Relaxed structures: Pnma MoO3(100) on P-4m2 AlGaAs2(100) [zincblende (110)]

3 cells of MoO3(100) on 2 of AlGaAs2(100), with [001] along [010]; the film is strained by +2.6% and +2.4% in the plane and −2.5% along its normal. The learned potential PET-MAD placed the film on the substrate, for up to three pairs of terminations. DFT then relaxed up to 6 Å on each side of the interface, with the rest of the substrate held and the rest of the film rigid, and the same atoms of each slab alone.

The strained slab of Pnma MoO3(100) alone (18 Mo and 54 O atoms), relaxed in r2SCAN+rVV10:
72
Lattice="3.9959 0 0 0 11.3438 0 0 0 33.6" pbc="T T F"
O 1.889 2.444 7.191
O 1.891 6.229 7.192
O 1.891 10.004 7.192
Mo 1.667 2.445 8.843
Mo 1.667 6.226 8.843
Mo 1.668 10.007 8.843
O 3.936 2.445 9.015
O 3.937 6.225 9.019
O 3.937 10.009 9.02
O 1.974 0.553 9.332
O 1.974 4.336 9.332
O 1.975 8.117 9.331
O 2.061 2.444 11.106
O 2.064 6.226 11.108
O 2.064 10.006 11.108
O 0.097 0.555 11.415
O 0.097 4.334 11.415
O 0.097 8.116 11.416
Mo 2.371 0.554 11.592
Mo 2.371 4.334 11.592
Mo 2.372 8.116 11.593
O 2.148 0.553 13.248
O 2.148 4.335 13.248
O 2.148 8.116 13.248
O 0.148 2.445 13.804
O 0.148 6.226 13.804
O 0.148 10.008 13.804
Mo 0.358 2.44 15.467
Mo 0.358 6.221 15.467
Mo 0.358 10.002 15.467
O 2.081 2.392 15.653
O 2.081 6.173 15.653
O 2.081 9.955 15.653
O 0.049 0.53 15.955
O 0.049 4.311 15.955
O 0.049 8.092 15.955
O 3.99 2.429 17.734
O 3.99 6.21 17.734
O 3.99 9.992 17.734
O 1.956 0.561 18.041
O 1.956 4.343 18.041
O 1.956 8.124 18.041
Mo 3.679 0.531 18.223
Mo 3.679 4.312 18.223
Mo 3.679 8.094 18.223
O 3.89 0.527 19.886
O 3.89 4.308 19.886
O 3.89 8.09 19.886
O 1.891 2.416 20.447
O 1.891 6.198 20.447
O 1.891 9.979 20.447
Mo 1.679 2.415 22.107
Mo 1.679 6.196 22.107
Mo 1.679 9.978 22.107
O 3.953 2.419 22.294
O 3.953 6.2 22.294
O 3.953 9.981 22.294
O 1.982 0.528 22.593
O 1.982 4.309 22.593
O 1.982 8.091 22.593
O 2.045 2.42 24.377
O 2.045 6.201 24.377
O 2.045 9.982 24.377
O 0.086 0.531 24.702
O 0.086 4.312 24.702
O 0.086 8.094 24.702
Mo 2.353 0.534 24.873
Mo 2.353 4.315 24.873
Mo 2.353 8.096 24.873
O 2.126 0.528 26.523
O 2.126 4.31 26.523
O 2.126 8.091 26.523

The interface (12 Al, 24 As, 12 Ga, 18 Mo and 54 O atoms), relaxed in r2SCAN+rVV10:
120
Lattice="3.9959 0 0 0 11.3438 0 0 0 57.6" pbc="T T F"
As 3.987 1.241 7.22
As 3.987 6.913 7.22
Al 1.989 2.427 7.877
Al 1.989 8.099 7.877
Ga 0 0.022 9.367
Ga 0 5.694 9.367
As 1.997 4.26 9.459
As 1.997 9.932 9.459
As 3.993 1.405 11.434
As 3.993 7.076 11.434
Al 1.996 2.828 11.459
Al 1.996 8.499 11.459
Ga 0 0 13.445
As 1.998 4.251 13.445
Ga 0 5.672 13.445
As 1.998 9.923 13.445
As 0 1.421 15.443
Al 1.998 2.836 15.443
As 0 7.093 15.443
Al 1.998 8.508 15.443
Ga 0 0 17.441
As 1.998 4.251 17.441
Ga 0 5.672 17.441
As 1.998 9.923 17.441
As 0 1.421 19.439
Al 1.998 2.836 19.439
As 0 7.093 19.439
Al 1.998 8.508 19.439
Ga 0 0 21.436
As 1.998 4.251 21.436
Ga 0 5.672 21.436
As 1.998 9.923 21.436
As 0 1.421 23.434
Al 1.998 2.836 23.434
As 0 7.093 23.434
Al 1.998 8.508 23.434
As 1.996 4.316 25.398
Ga 3.994 11.267 25.39
Ga 3.994 5.751 25.491
As 1.996 9.856 25.466
As 3.991 1.467 27.251
Al 1.993 2.86 27.366
As 3.994 7.099 27.585
Al 1.996 8.562 27.602
Ga 3.99 5.18 29.152
Ga 3.989 0.097 29.261
As 1.991 3.859 29.529
As 1.987 10.131 29.504
O 0.007 1.209 30.948
O 0.028 5.622 31.135
O 3.989 8.659 31.127
Mo 3.788 1.376 32.672
O 2.057 1.386 32.781
Mo 3.811 5.204 32.791
Mo 3.783 8.926 32.77
O 2.059 5.151 32.895
O 2.03 8.984 32.919
O 0.058 3.259 33.088
O 0.059 10.86 33.195
O 0.028 7.077 33.359
O 0.151 1.408 34.901
O 0.172 5.147 34.951
O 0.181 8.975 35.02
O 2.178 3.263 35.28
O 2.204 7.054 35.327
O 2.182 10.887 35.294
Mo 0.449 3.27 35.468
Mo 0.485 7.079 35.476
Mo 0.455 10.856 35.468
O 0.236 3.28 37.128
O 0.236 7.061 37.128
O 0.236 10.842 37.128
O 2.232 1.39 37.684
O 2.232 5.172 37.684
O 2.232 8.953 37.684
Mo 2.443 1.385 39.346
Mo 2.443 5.166 39.346
Mo 2.443 8.947 39.346
O 0.17 1.337 39.532
O 0.17 5.119 39.532
O 0.17 8.9 39.532
O 2.134 3.256 39.834
O 2.134 7.037 39.834
O 2.134 10.819 39.834
O 2.078 1.374 41.613
O 2.078 5.155 41.613
O 2.078 8.937 41.613
O 0.045 3.288 41.921
O 0.045 7.069 41.921
O 0.045 10.85 41.921
Mo 1.768 3.257 42.103
Mo 1.768 7.039 42.103
Mo 1.768 10.82 42.103
O 1.978 3.253 43.766
O 1.978 7.035 43.766
O 1.978 10.816 43.766
O 3.976 1.361 44.326
O 3.976 5.143 44.326
O 3.976 8.924 44.326
Mo 3.764 1.36 45.987
Mo 3.764 5.141 45.987
Mo 3.764 8.923 45.987
O 2.041 1.364 46.174
O 2.041 5.145 46.174
O 2.041 8.926 46.174
O 0.07 3.254 46.472
O 0.07 7.036 46.472
O 0.07 10.817 46.472
O 0.134 1.365 48.257
O 0.134 5.146 48.257
O 0.134 8.927 48.257
O 2.17 3.257 48.581
O 2.17 7.039 48.581
O 2.17 10.82 48.581
Mo 0.441 3.26 48.752
Mo 0.441 7.041 48.752
Mo 0.441 10.822 48.752
O 0.215 3.255 50.403
O 0.215 7.036 50.403
O 0.215 10.817 50.403
